Relaxed structures: Pm-3m CsBr(110) on Fm-3m Xe(110)

2 cells of CsBr(110) on 2 of Xe(110), with [1-1-1] along [1-1-2]; the film is strained by +1.3% and +1.3% in the plane and −0.6% along its normal. The learned potential PET-MAD placed the film on the substrate, for up to three pairs of terminations. DFT then relaxed up to 6 Å on each side of the interface, with the rest of the substrate held and the rest of the film rigid, and the same atoms of each slab alone.

The interface (12 Br, 12 Cs and 18 Xe atoms), relaxed in r2SCAN+rVV10:
42
Lattice="4.3282 6.1209 0 -4.3282 6.1209 0 0 0 50.4" pbc="T T F"
Xe -0.021 6.123 7.06
Xe 4.308 6.123 7.06
Xe 2.14 3.061 9.317
Xe 2.14 9.181 9.317
Xe -0.026 6.117 11.528
Xe 4.302 6.117 11.528
Xe -2.164 3.061 13.75
Xe 2.164 3.061 13.75
Xe 0 0 15.914
Xe 0 6.121 15.914
Xe -2.164 3.061 18.078
Xe 2.164 3.061 18.078
Xe -4.323 6.115 20.298
Xe 0.003 6.116 20.301
Xe -2.161 9.174 22.514
Xe 2.164 9.168 22.517
Xe -4.314 6.107 24.733
Xe -0.004 6.107 24.732
Br -0.023 3.123 28.245
Br -0.021 9.243 28.242
Cs -2.18 6.195 28.313
Cs 2.145 6.175 28.312
Cs -2.194 3.122 31.231
Cs 2.139 3.121 31.238
Br -0.025 0.062 31.252
Br -0.025 6.182 31.253
Br -0.027 3.121 34.243
Cs -2.192 6.181 34.243
Cs 2.137 6.181 34.243
Br -0.027 9.242 34.243
Br -0.027 0.061 37.246
Cs -2.192 3.121 37.246
Cs 2.137 3.121 37.246
Br -0.027 6.181 37.246
Br -0.036 3.119 40.264
Cs -2.181 6.19 40.258
Cs 2.147 6.19 40.258
Br -0.036 9.239 40.264
Cs -2.186 3.122 43.248
Cs 2.142 3.121 43.248
Br -0.025 0.057 43.262
Br -0.025 6.178 43.262

The strained slab of Pm-3m CsBr(110) alone (12 Br and 12 Cs atoms), relaxed in r2SCAN+rVV10:
24
Lattice="4.3282 6.1209 0 -4.3282 6.1209 0 0 0 28.8" pbc="T T F"
Br -0.04 3.118 6.874
Cs -2.207 6.175 6.893
Cs 2.123 6.174 6.894
Br -0.043 9.234 6.881
Br -0.035 0.05 9.872
Cs 2.128 3.117 9.88
Br -0.042 6.178 9.87
Cs 2.128 9.228 9.884
Br -0.037 3.117 12.906
Cs -2.201 6.177 12.906
Cs 2.127 6.177 12.906
Br -0.037 9.238 12.906
Br -0.037 0.056 15.909
Cs -2.201 3.117 15.909
Cs 2.127 3.117 15.909
Br -0.037 6.177 15.909
Br -0.045 3.114 18.927
Cs -2.191 6.186 18.922
Cs 2.137 6.186 18.922
Br -0.045 9.235 18.927
Br -0.034 0.052 21.926
Cs -2.195 3.117 21.912
Cs 2.133 3.117 21.912
Br -0.034 6.173 21.926
